Relaxed structures from a DFT study of anatase TiO2 with 1 Te for Ti in 8 formula units; stress-free

They can include metastable forms, forms that only their symmetry keeps from distorting, and reference structures, such as a clean host or a free molecule. Many lattices were held, and may come from another functional. Learned potentials proposed many of the starting structures, and made any amorphous part.

A crystal, started in the anatase structure (Ti7TeO16), relaxed in PBEsol with the lattice free:
{"group": "Cm", "cell": {"a": 7.65, "b": 7.629, "c": 9.753, "beta": 91.47}, "sites": [["O", "2a", 0.0066, 0.5, 0.2812], ["O", "2a", 0.0241, 0, 0.285], ["O", "2a", 0.2293, 0.5, 0.5619], ["O", "2a", 0.2499, 0.5, 0.9639], ["O", "2a", 0.2524, 0, 0.5531], ["O", "2a", 0.2577, 0, 0.9629], ["O", "2a", 0.4921, 0, 0.715], ["O", "2a", 0.4979, 0.5, 0.7254], ["O", "4b", 0.0033, 0.2638, 0.444], ["O", "4b", 0.0046, 0.2486, 0.0401], ["O", "4b", 0.2475, 0.2506, 0.7999], ["O", "4b", 0.2597, 0.2565, 0.2032], ["Te", "2a", 0.0011, 0, 0.4954], ["Ti", "2a", 0.2566, 0.5, 0.7584], ["Ti", "2a", 0.2581, 0, 0.7639], ["Ti", "2a", 0.4968, 0, 0.5048], ["Ti", "4b", 0.0139, 0.2578, 0.2397], ["Ti", "4b", 0.2516, 0.2523, 0.0006]]}

A crystal, started in the anatase structure (Ti7TeO16), relaxed in r2SCAN+rVV10 with the lattice free:
{"group": "Cm", "cell": {"a": 7.668, "b": 7.626, "c": 9.768, "beta": 92.45}, "sites": [["O", "2a", 0.007, 0.5, 0.2765], ["O", "2a", 0.0383, 0, 0.2877], ["O", "2a", 0.2211, 0.5, 0.5657], ["O", "2a", 0.2427, 0, 0.55], ["O", "2a", 0.2474, 0.5, 0.9649], ["O", "2a", 0.2596, 0, 0.9639], ["O", "2a", 0.4838, 0, 0.7138], ["O", "2a", 0.4954, 0.5, 0.7287], ["O", "4b", 0.0049, 0.2647, 0.4432], ["O", "4b", 0.0057, 0.2459, 0.0405], ["O", "4b", 0.2446, 0.2509, 0.8007], ["O", "4b", 0.2641, 0.2617, 0.2037], ["Te", "2a", 0.0007, 0, 0.4885], ["Ti", "2a", 0.2532, 0, 0.7655], ["Ti", "2a", 0.2585, 0.5, 0.7575], ["Ti", "2a", 0.4928, 0, 0.5085], ["Ti", "4b", 0.0208, 0.2605, 0.2388], ["Ti", "4b", 0.2515, 0.2536, 0.0006]]}

A crystal, started in the anatase structure (Ti7TeO16), relaxed in LDA with the lattice free:
{"group": "P-42m", "cell": {"a": 5.358, "c": 9.654}, "sites": [["O", "2g", 0, 0, 0.221], ["O", "2h", 0.5, 0.5, 0.2162], ["O", "4m", 0, 0.5, 0.2976], ["O", "4n", 0.2514, 0.2514, 0.4621], ["O", "4n", 0.2622, 0.2622, 0.056], ["Te", "1a", 0, 0, 0], ["Ti", "1d", 0.5, 0.5, 0], ["Ti", "2f", 0, 0.5, 0.5], ["Ti", "4n", 0.2544, 0.2544, 0.2603]]}
